Relaxed structures from a DFT study of the etch step *AuBr + *Br → AuBr2(g) (the Au is an adatom, and takes Br from the terrace) on Au(111) with 0.9 Br per nm² on its terrace

They can include metastable forms and reference structures, such as a clean host or a free molecule. Learned potentials proposed many of the starting structures, and made any amorphous part.

A slab (Au65Br2), relaxed in r2SCAN+rVV10 with the first 32 atoms held:
67
Lattice="11.5975 0 0 -5.7987 10.0437 0 0 0 22.5" pbc="T T F"
Au 0 1.674 6
Au 2.899 1.674 6
Au 5.799 1.674 6
Au 8.698 1.674 6
Au -1.45 4.185 6
Au 1.45 4.185 6
Au 4.349 4.185 6
Au 7.248 4.185 6
Au -2.899 6.696 6
Au 0 6.696 6
Au 2.899 6.696 6
Au 5.799 6.696 6
Au -4.349 9.207 6
Au -1.45 9.207 6
Au 1.45 9.207 6
Au 4.349 9.207 6
Au 1.45 0.837 8.367
Au 4.349 0.837 8.367
Au 7.248 0.837 8.367
Au 10.148 0.837 8.367
Au 0 3.348 8.367
Au 2.899 3.348 8.367
Au 5.799 3.348 8.367
Au 8.698 3.348 8.367
Au -1.45 5.859 8.367
Au 1.45 5.859 8.367
Au 4.349 5.859 8.367
Au 7.248 5.859 8.367
Au -2.899 8.37 8.367
Au 0 8.37 8.367
Au 2.899 8.37 8.367
Au 5.799 8.37 8.367
Au 0 0.029 10.705
Au 2.893 0.021 10.695
Au 4.345 2.518 10.721
Au 7.24 2.521 10.725
Au 10.143 2.509 10.715
Au 0.005 5.004 10.705
Au 2.886 5.006 10.724
Au 8.686 5.019 10.73
Au -1.468 7.549 10.682
Au 1.445 7.535 10.724
Au 7.239 7.544 10.713
Au 4.371 7.551 10.689
Au 0.014 10.029 10.738
Au 2.877 10.037 10.74
Au 1.438 2.525 10.753
Au 5.786 5.028 10.763
Au -0.162 6.724 12.977
Au 3.061 6.748 12.965
Au 2.884 1.632 13.127
Au -0.021 1.661 13.142
Au 5.793 1.657 13.093
Au 8.71 1.673 13.122
Au 4.259 4.107 13.098
Au 7.311 4.138 13.103
Au -1.443 4.166 13.115
Au -2.933 6.723 13.089
Au 5.871 6.814 13.105
Au -1.487 9.24 13.102
Au -4.34 9.26 13.128
Au 4.372 9.273 13.106
Au 1.407 4.09 13.216
Au 1.445 9.23 13.178
Au 1.463 6.059 14.996
Br 5.765 5.028 15.241
Br 1.494 8.434 15.858

A slab (Au65Br2), relaxed in r2SCAN+rVV10 with the first 32 atoms held:
67
Lattice="11.5975 0 0 -5.7987 10.0437 0 0 0 22.5" pbc="T T F"
Au 0 1.674 6
Au 2.899 1.674 6
Au 5.799 1.674 6
Au 8.698 1.674 6
Au -1.45 4.185 6
Au 1.45 4.185 6
Au 4.349 4.185 6
Au 7.248 4.185 6
Au -2.899 6.696 6
Au 0 6.696 6
Au 2.899 6.696 6
Au 5.799 6.696 6
Au -4.349 9.207 6
Au -1.45 9.207 6
Au 1.45 9.207 6
Au 4.349 9.207 6
Au 1.45 0.837 8.367
Au 4.349 0.837 8.367
Au 7.248 0.837 8.367
Au 10.148 0.837 8.367
Au 0 3.348 8.367
Au 2.899 3.348 8.367
Au 5.799 3.348 8.367
Au 8.698 3.348 8.367
Au -1.45 5.859 8.367
Au 1.45 5.859 8.367
Au 4.349 5.859 8.367
Au 7.248 5.859 8.367
Au -2.899 8.37 8.367
Au 0 8.37 8.367
Au 2.899 8.37 8.367
Au 5.799 8.37 8.367
Au 5.789 0.026 10.741
Au 11.582 0 10.732
Au 1.43 2.536 10.707
Au 4.342 2.512 10.721
Au 7.225 2.505 10.74
Au 10.137 2.519 10.715
Au -2.881 5.018 10.706
Au 2.871 5.031 10.726
Au 5.822 5.044 10.69
Au -1.442 7.526 10.696
Au 1.446 7.536 10.723
Au 7.246 7.526 10.718
Au -2.901 10.026 10.682
Au 2.896 10.042 10.727
Au -0.002 5.016 10.754
Au 4.341 7.53 10.766
Au 2.833 1.533 12.973
Au 4.461 4.312 12.955
Au -0.024 1.702 13.116
Au 8.694 1.701 13.129
Au -1.483 4.188 13.145
Au 7.307 4.185 13.107
Au -2.857 6.692 13.135
Au -0.056 6.719 13.135
Au 2.771 6.682 13.101
Au 5.93 6.714 13.112
Au -4.352 9.179 13.092
Au -1.449 9.172 13.106
Au 1.419 9.226 13.108
Au 4.322 9.301 13.107
Au 5.81 1.675 13.177
Au 1.332 4.214 13.22
Au 3.069 3.275 14.992
Br 4.351 7.459 15.24
Br 5.147 2.119 15.847

A slab (Au65Br2), relaxed in r2SCAN+rVV10 with the first 32 atoms held:
67
Lattice="11.5975 0 0 -5.7987 10.0437 0 0 0 22.5" pbc="T T F"
Au 0 1.674 6
Au 2.899 1.674 6
Au 5.799 1.674 6
Au 8.698 1.674 6
Au -1.45 4.185 6
Au 1.45 4.185 6
Au 4.349 4.185 6
Au 7.248 4.185 6
Au -2.899 6.696 6
Au 0 6.696 6
Au 2.899 6.696 6
Au 5.799 6.696 6
Au -4.349 9.207 6
Au -1.45 9.207 6
Au 1.45 9.207 6
Au 4.349 9.207 6
Au 1.45 0.837 8.367
Au 4.349 0.837 8.367
Au 7.248 0.837 8.367
Au 10.148 0.837 8.367
Au 0 3.348 8.367
Au 2.899 3.348 8.367
Au 5.799 3.348 8.367
Au 8.698 3.348 8.367
Au -1.45 5.859 8.367
Au 1.45 5.859 8.367
Au 4.349 5.859 8.367
Au 7.248 5.859 8.367
Au -2.899 8.37 8.367
Au 0 8.37 8.367
Au 2.899 8.37 8.367
Au 5.799 8.37 8.367
Au 0.013 0.019 10.719
Au 2.893 0.014 10.731
Au 8.671 -0.001 10.739
Au 1.44 2.535 10.749
Au 4.349 2.513 10.708
Au 7.248 2.507 10.705
Au 10.132 2.504 10.704
Au -2.905 5.032 10.733
Au 0 4.995 10.7
Au 2.88 5.008 10.713
Au 5.791 5.016 10.71
Au 1.445 7.541 10.727
Au -4.342 7.552 10.728
Au -1.488 7.56 10.708
Au 4.362 7.558 10.685
Au -0.002 10.035 10.762
Au -0.146 6.696 12.941
Au 3.058 6.724 12.986
Au -0.03 1.7 13.136
Au 2.905 1.709 13.085
Au 5.812 1.737 13.128
Au 8.7 1.701 13.137
Au -1.438 4.129 13.125
Au 7.217 4.131 13.126
Au 4.347 4.182 13.122
Au -2.958 6.527 13.108
Au 5.831 6.681 13.062
Au -4.458 9.29 13.102
Au -1.349 9.328 13.101
Au 4.343 9.256 13.103
Au 1.454 4.128 13.241
Au 1.503 9.246 13.184
Au 1.424 6.109 15.02
Br -2.85 8.354 15.146
Br 1.392 8.493 15.857

A slab (Au65Br2), relaxed in r2SCAN+rVV10 with the first 32 atoms held:
67
Lattice="11.5975 0 0 -5.7987 10.0437 0 0 0 22.5" pbc="T T F"
Au 0 1.674 6
Au 2.899 1.674 6
Au 5.799 1.674 6
Au 8.698 1.674 6
Au -1.45 4.185 6
Au 1.45 4.185 6
Au 4.349 4.185 6
Au 7.248 4.185 6
Au -2.899 6.696 6
Au 0 6.696 6
Au 2.899 6.696 6
Au 5.799 6.696 6
Au -4.349 9.207 6
Au -1.45 9.207 6
Au 1.45 9.207 6
Au 4.349 9.207 6
Au 1.45 0.837 8.367
Au 4.349 0.837 8.367
Au 7.248 0.837 8.367
Au 10.148 0.837 8.367
Au 0 3.348 8.367
Au 2.899 3.348 8.367
Au 5.799 3.348 8.367
Au 8.698 3.348 8.367
Au -1.45 5.859 8.367
Au 1.45 5.859 8.367
Au 4.349 5.859 8.367
Au 7.248 5.859 8.367
Au -2.899 8.37 8.367
Au 0 8.37 8.367
Au 2.899 8.37 8.367
Au 5.799 8.37 8.367
Au 0.002 0.004 10.712
Au 2.896 0.001 10.717
Au 5.788 -0.001 10.703
Au 1.447 2.506 10.712
Au 4.343 2.516 10.718
Au 7.24 2.519 10.732
Au 10.144 2.511 10.714
Au -0.004 5.025 10.707
Au 2.896 5.03 10.732
Au 5.793 5.024 10.746
Au 8.686 5.023 10.732
Au -1.455 7.54 10.703
Au 1.448 7.532 10.729
Au 4.339 7.53 10.732
Au 7.24 7.534 10.718
Au 2.893 10.043 10.707
Au 5.777 1.64 13.101
Au 0.002 1.671 13.129
Au 2.881 1.654 13.126
Au 8.718 1.654 13.098
Au 4.315 4.121 13.093
Au -1.425 4.174 13.098
Au 1.42 4.159 13.096
Au 7.28 4.163 13.093
Au -2.883 6.727 13.101
Au -0.037 6.693 13.093
Au 2.867 6.713 13.09
Au 5.836 6.754 13.093
Au -4.342 9.23 13.126
Au -1.453 9.206 13.126
Au 1.431 9.236 13.094
Au 4.355 9.242 13.096
Au 5.052 5.451 15.529
Br 7.139 4.249 15.796
Br 2.965 6.657 15.797

A slab (Au65Br2), relaxed in r2SCAN+rVV10 with the first 32 atoms held:
67
Lattice="11.5975 0 0 -5.7987 10.0437 0 0 0 22.5" pbc="T T F"
Au 0 1.674 6
Au 2.899 1.674 6
Au 5.799 1.674 6
Au 8.698 1.674 6
Au -1.45 4.185 6
Au 1.45 4.185 6
Au 4.349 4.185 6
Au 7.248 4.185 6
Au -2.899 6.696 6
Au 0 6.696 6
Au 2.899 6.696 6
Au 5.799 6.696 6
Au -4.349 9.207 6
Au -1.45 9.207 6
Au 1.45 9.207 6
Au 4.349 9.207 6
Au 1.45 0.837 8.367
Au 4.349 0.837 8.367
Au 7.248 0.837 8.367
Au 10.148 0.837 8.367
Au 0 3.348 8.367
Au 2.899 3.348 8.367
Au 5.799 3.348 8.367
Au 8.698 3.348 8.367
Au -1.45 5.859 8.367
Au 1.45 5.859 8.367
Au 4.349 5.859 8.367
Au 7.248 5.859 8.367
Au -2.899 8.37 8.367
Au 0 8.37 8.367
Au 2.899 8.37 8.367
Au 5.799 8.37 8.367
Au -0.001 0.002 10.702
Au 2.887 0.003 10.703
Au 5.791 0.003 10.729
Au 8.688 0.001 10.728
Au -1.452 2.517 10.705
Au 1.445 2.522 10.729
Au 4.336 2.518 10.708
Au 7.239 2.52 10.713
Au -0.002 5.027 10.73
Au 2.886 5.026 10.734
Au 5.794 5.032 10.712
Au 8.683 5.032 10.711
Au -1.458 7.536 10.715
Au 1.441 7.539 10.742
Au 4.339 7.534 10.717
Au 7.239 7.54 10.716
Au -0.024 1.656 13.09
Au 2.91 1.654 13.103
Au 5.78 1.715 13.099
Au 8.695 1.712 13.09
Au -1.498 4.185 13.091
Au 1.44 4.16 13.087
Au 4.373 4.186 13.102
Au 7.237 4.199 13.13
Au -2.939 6.7 13.127
Au -0.085 6.714 13.085
Au 2.954 6.713 13.093
Au 5.81 6.701 13.127
Au -4.36 9.214 13.126
Au -1.502 9.215 13.101
Au 4.378 9.215 13.097
Au 1.438 9.26 13.082
Au 1.412 6.734 15.522
Br 1.414 4.324 15.795
Br 1.402 9.145 15.786

A slab (Au65Br2), relaxed in r2SCAN+rVV10 with the first 32 atoms held:
67
Lattice="11.5975 0 0 -5.7987 10.0437 0 0 0 22.5" pbc="T T F"
Au 0 1.674 6
Au 2.899 1.674 6
Au 5.799 1.674 6
Au 8.698 1.674 6
Au -1.45 4.185 6
Au 1.45 4.185 6
Au 4.349 4.185 6
Au 7.248 4.185 6
Au -2.899 6.696 6
Au 0 6.696 6
Au 2.899 6.696 6
Au 5.799 6.696 6
Au -4.349 9.207 6
Au -1.45 9.207 6
Au 1.45 9.207 6
Au 4.349 9.207 6
Au 1.45 0.837 8.367
Au 4.349 0.837 8.367
Au 7.248 0.837 8.367
Au 10.148 0.837 8.367
Au 0 3.348 8.367
Au 2.899 3.348 8.367
Au 5.799 3.348 8.367
Au 8.698 3.348 8.367
Au -1.45 5.859 8.367
Au 1.45 5.859 8.367
Au 4.349 5.859 8.367
Au 7.248 5.859 8.367
Au -2.899 8.37 8.367
Au 0 8.37 8.367
Au 2.899 8.37 8.367
Au 5.799 8.37 8.367
Au 5.792 0.014 10.738
Au 8.69 0.004 10.716
Au 11.59 0.002 10.714
Au 1.436 2.512 10.706
Au 4.341 2.499 10.718
Au 7.232 2.51 10.742
Au 10.137 2.516 10.715
Au -2.899 5.028 10.71
Au -0.015 5.029 10.716
Au 2.879 5.033 10.718
Au 5.8 5.03 10.705
Au -4.349 7.542 10.71
Au -1.452 7.538 10.708
Au 1.451 7.532 10.739
Au 4.334 7.532 10.741
Au -2.906 10.039 10.716
Au 4.352 4.199 12.993
Au -0.022 1.672 13.125
Au 2.844 1.659 13.084
Au 5.8 1.662 13.134
Au 8.712 1.678 13.111
Au -1.463 4.187 13.126
Au 1.4 4.163 13.087
Au 7.277 4.213 13.096
Au -2.899 6.704 13.127
Au -0.035 6.695 13.109
Au 2.876 6.721 13.133
Au 5.831 6.718 13.092
Au -4.362 9.208 13.122
Au -1.476 9.193 13.105
Au 1.445 9.216 13.106
Au 4.351 9.232 13.107
Au 4.295 4.163 15.715
Br 5.474 2.058 15.84
Br 3.11 6.264 15.839
